Relaxed structures: Fm-3m VN(100) on P21/c MoO2(100)

10 cells of VN(100) on 3 of MoO2(100), with [011] along [001]; the film is strained by +0.7% and −2.8% in the plane and +0.8% along its normal. The learned potential PET-MAD placed the film on the substrate, for up to three pairs of terminations. DFT then relaxed up to 6 Å on each side of the interface, with the rest of the substrate held and the rest of the film rigid, and the same atoms of each slab alone.

The interface (36 Mo, 60 N, 72 O and 60 V atoms), relaxed in r2SCAN+rVV10:
228
Lattice="0 5.6361 0 -14.5955 0 0 0 0 40.32" pbc="T T F"
O -13.486 2.232 7.423
O -8.62 2.232 7.423
O -3.755 2.232 7.423
O -13.269 5.053 7.423
O -8.404 5.053 7.423
O -3.539 5.053 7.423
Mo -14.432 0.651 8.168
Mo -9.567 0.651 8.168
Mo -4.702 0.651 8.168
Mo -12.32 3.469 8.167
Mo -7.455 3.469 8.167
Mo -2.59 3.469 8.167
O -11.071 1.947 8.634
O -6.206 1.947 8.634
O -1.341 1.947 8.634
O -10.821 4.765 8.631
O -5.956 4.765 8.631
O -1.091 4.765 8.631
O -13.52 1.069 9.784
O -8.655 1.069 9.784
O -3.79 1.069 9.784
O -13.237 3.888 9.78
O -8.372 3.888 9.78
O -3.507 3.888 9.78
Mo -12.087 2.322 10.342
Mo -7.222 2.322 10.342
Mo -2.357 2.322 10.342
Mo -9.805 5.139 10.339
Mo -4.939 5.139 10.339
Mo -0.074 5.139 10.339
O -11.189 0.657 11.099
O -6.324 0.657 11.099
O -1.459 0.657 11.099
O -10.701 3.472 11.098
O -5.836 3.472 11.098
O -0.971 3.472 11.098
O -13.121 2.28 12.13
O -8.256 2.28 12.13
O -3.39 2.28 12.13
O -13.636 5.097 12.131
O -8.771 5.097 12.131
O -3.906 5.097 12.131
Mo -12.201 0.596 12.924
Mo -7.336 0.596 12.924
Mo -2.471 0.596 12.924
Mo -14.557 3.414 12.924
Mo -9.692 3.414 12.924
Mo -4.827 3.414 12.924
O -10.796 1.85 13.488
O -5.931 1.85 13.488
O -1.065 1.85 13.488
O -11.097 4.668 13.488
O -6.232 4.668 13.488
O -1.367 4.668 13.488
O -13.228 1.037 14.561
O -8.363 1.037 14.561
O -3.498 1.037 14.561
O -13.53 3.855 14.561
O -8.665 3.855 14.561
O -3.8 3.855 14.561
Mo -9.768 2.291 15.126
Mo -4.903 2.291 15.126
Mo -0.038 2.291 15.126
Mo -12.125 5.109 15.126
Mo -7.26 5.109 15.126
Mo -2.395 5.109 15.126
O -10.68 0.604 15.91
O -5.833 0.604 15.867
O -0.956 0.608 15.908
O -11.206 3.428 15.913
O -6.341 3.427 15.908
O -1.462 3.424 15.871
O -3.88 2.223 16.898
O -3.415 5.035 16.897
O -13.638 2.249 16.962
O -8.764 2.257 16.966
O -13.138 5.07 16.961
O -8.263 5.065 16.959
Mo -4.814 0.551 17.647
Mo -14.556 0.588 17.72
Mo -9.667 0.592 17.732
Mo -12.228 3.411 17.729
Mo -7.339 3.407 17.722
Mo -2.477 3.366 17.654
O -6.194 1.843 18.225
O -1.106 4.658 18.231
O -11.095 1.854 18.29
O -1.348 1.861 18.285
O -10.796 4.667 18.29
O -5.941 4.675 18.27
O -3.732 0.951 19.223
O -3.559 3.764 19.23
O -13.551 0.971 19.442
O -8.567 0.978 19.399
O -13.337 3.79 19.393
O -8.348 3.789 19.449
Mo -4.837 5.048 19.843
Mo -7.136 2.243 19.86
Mo -2.454 2.228 19.864
Mo -12.121 2.256 19.885
Mo -9.778 5.074 19.89
Mo -0.16 5.064 19.86
O -1.533 0.64 20.582
O -11.033 0.744 20.589
O -5.966 0.776 20.572
O -5.774 3.479 20.56
O -10.863 3.558 20.586
O -1.323 3.592 20.606
N -3.584 2.141 22.056
N -3.8 4.963 22.058
N -12.473 2.237 22.246
N -9.5 5.05 22.297
V -5.274 0.83 22.436
V -5.207 3.383 22.445
N -12.486 4.971 22.417
V -2.189 0.568 22.46
V -11.167 0.746 22.55
N -9.538 2.176 22.525
N -6.772 2.202 22.496
V -2.132 3.631 22.457
V -10.872 3.595 22.553
N -0.635 5.002 22.62
V -13.782 0.833 22.735
V -8.145 0.809 22.719
N -0.714 2.145 22.682
V -13.848 3.586 22.715
N -6.672 4.994 22.666
V -8.149 3.66 22.763
V -3.693 2.2 24.14
V -3.651 4.985 24.116
V -12.428 2.103 24.414
V -9.518 4.862 24.448
N -5.01 0.746 24.52
N -2.325 0.758 24.53
V -6.506 2.043 24.494
N -5.105 3.577 24.505
N -2.26 3.556 24.514
V -12.439 4.979 24.487
N -10.946 0.739 24.572
N -8.122 0.764 24.611
V -0.791 2.014 24.602
V -9.552 2.303 24.576
N -13.921 3.539 24.616
N -11.056 3.575 24.613
N -7.957 3.555 24.644
V -0.841 5.036 24.617
V -6.52 5.109 24.626
N -13.876 0.712 24.662
N -3.715 4.971 26.541
N -12.359 2.153 26.577
N -9.619 2.151 26.635
N -6.504 2.151 26.589
N -3.679 2.155 26.591
N -0.895 2.16 26.645
V -8.066 3.414 26.647
N -12.549 4.974 26.611
N -9.444 4.965 26.578
N -0.743 4.971 26.639
V -10.994 0.597 26.698
V -5.081 0.698 26.666
V -2.28 0.668 26.655
V -13.909 0.916 26.701
V -8.053 0.886 26.664
V -13.908 3.409 26.689
V -5.097 3.58 26.657
V -10.999 3.717 26.719
V -2.307 3.653 26.656
N -6.614 4.975 26.65
N -13.911 0.746 28.66
N -10.992 0.746 28.66
N -8.072 0.746 28.66
N -5.153 0.746 28.66
N -2.234 0.746 28.66
V -12.451 2.155 28.66
V -9.532 2.155 28.66
V -6.613 2.155 28.66
V -3.694 2.155 28.66
V -0.775 2.155 28.66
N -13.911 3.564 28.66
N -10.992 3.564 28.66
N -8.072 3.564 28.66
N -5.153 3.564 28.66
N -2.234 3.564 28.66
V -12.451 4.973 28.66
V -9.532 4.973 28.66
V -6.613 4.973 28.66
V -3.694 4.973 28.66
V -0.775 4.973 28.66
N -12.448 2.151 30.7
N -9.529 2.151 30.7
N -6.61 2.151 30.7
N -3.691 2.151 30.7
N -0.772 2.151 30.7
N -12.448 4.969 30.7
N -9.529 4.969 30.7
N -6.61 4.969 30.7
N -3.691 4.969 30.7
N -0.772 4.969 30.7
V -13.909 0.741 30.827
V -10.99 0.741 30.827
V -8.071 0.741 30.827
V -5.152 0.741 30.827
V -2.233 0.741 30.827
V -13.909 3.559 30.827
V -10.99 3.559 30.827
V -8.071 3.559 30.827
V -5.152 3.559 30.827
V -2.233 3.559 30.827
V -12.453 2.156 32.629
V -9.534 2.156 32.629
V -6.615 2.156 32.629
V -3.696 2.156 32.629
V -0.777 2.156 32.629
V -12.453 4.974 32.629
V -9.534 4.974 32.629
V -6.615 4.974 32.629
V -3.696 4.974 32.629
V -0.777 4.974 32.629
N -13.909 0.749 32.887
N -10.99 0.749 32.887
N -8.071 0.749 32.887
N -5.152 0.749 32.887
N -2.232 0.749 32.887
N -13.909 3.567 32.887
N -10.99 3.567 32.887
N -8.071 3.567 32.887
N -5.152 3.567 32.887
N -2.232 3.567 32.887

The strained slab of Fm-3m VN(100) alone (60 N and 60 V atoms), relaxed in r2SCAN+rVV10:
120
Lattice="0 5.6361 0 -14.5955 0 0 0 0 24" pbc="T T F"
N -12.595 2.142 6.738
N -9.668 2.112 6.741
N -6.744 2.14 6.716
N -3.837 2.121 6.737
N -12.581 4.95 6.746
N -6.758 4.937 6.74
N -0.919 4.944 6.745
N -3.849 4.961 6.735
N -0.92 2.14 6.763
N -9.662 4.951 6.787
V -14.056 0.71 7.031
V -11.159 0.739 7.018
V -8.171 0.73 7.024
V -5.322 0.731 7.009
V -2.359 0.717 7.014
V -11.087 3.524 7.032
V -8.212 3.511 7.019
V -5.287 3.542 7.006
V -2.426 3.544 7.024
V -14.04 3.557 7.007
V -6.754 1.954 8.813
V -12.536 2.146 8.839
V -0.939 2.089 8.844
V -3.817 4.787 8.819
V -12.694 5.037 8.842
V -0.823 5.053 8.848
N -11.106 0.712 8.936
N -8.334 0.722 8.937
N -5.174 0.707 8.917
N -2.42 0.704 8.929
V -9.742 2.256 8.856
V -3.784 2.255 8.852
N -14.057 3.541 8.93
N -8.133 3.514 8.927
N -5.384 3.516 8.913
V -9.683 4.815 8.862
V -6.761 5.08 8.86
N -14.028 0.82 8.989
N -11.235 3.603 8.974
N -2.255 3.573 8.955
N -6.707 2.066 10.927
N -3.895 4.9 10.934
N -3.814 2.146 10.959
N -1.014 2.143 10.967
N -12.5 2.151 10.969
N -9.724 2.157 10.961
N -9.571 4.941 10.962
N -12.678 4.976 10.965
N -6.758 4.955 10.956
N -0.847 4.98 10.964
V -11.107 0.602 11.064
V -2.426 0.622 11.062
V -5.222 0.689 11.058
V -8.226 0.813 11.057
V -14.053 0.908 11.1
V -14.058 3.426 11.074
V -8.142 3.441 11.059
V -5.372 3.48 11.061
V -11.131 3.709 11.086
V -2.365 3.675 11.075
N -14.044 0.731 13.031
N -11.125 0.731 13.031
N -8.206 0.731 13.031
N -5.287 0.731 13.031
N -2.368 0.731 13.031
V -12.585 2.14 13.031
V -9.666 2.14 13.031
V -6.747 2.14 13.031
V -3.828 2.14 13.031
V -0.908 2.14 13.031
N -14.044 3.549 13.031
N -11.125 3.549 13.031
N -8.206 3.549 13.031
N -5.287 3.549 13.031
N -2.368 3.549 13.031
V -12.585 4.958 13.031
V -9.666 4.958 13.031
V -6.747 4.958 13.031
V -3.828 4.958 13.031
V -0.908 4.958 13.031
N -12.582 2.136 15.071
N -9.663 2.136 15.071
N -6.744 2.136 15.071
N -3.825 2.136 15.071
N -0.905 2.136 15.071
N -12.582 4.954 15.071
N -9.663 4.954 15.071
N -6.744 4.954 15.071
N -3.825 4.954 15.071
N -0.905 4.954 15.071
V -14.043 0.726 15.198
V -11.124 0.726 15.198
V -8.205 0.726 15.198
V -5.286 0.726 15.198
V -2.367 0.726 15.198
V -14.043 3.544 15.198
V -11.124 3.544 15.198
V -8.205 3.544 15.198
V -5.286 3.544 15.198
V -2.367 3.544 15.198
V -12.587 2.141 17
V -9.668 2.141 17
V -6.749 2.141 17
V -3.83 2.141 17
V -0.911 2.141 17
V -12.587 4.959 17
V -9.668 4.959 17
V -6.749 4.959 17
V -3.83 4.959 17
V -0.911 4.959 17
N -14.043 0.734 17.258
N -11.123 0.734 17.258
N -8.204 0.734 17.258
N -5.285 0.734 17.258
N -2.366 0.734 17.258
N -14.043 3.552 17.258
N -11.123 3.552 17.258
N -8.204 3.552 17.258
N -5.285 3.552 17.258
N -2.366 3.552 17.258
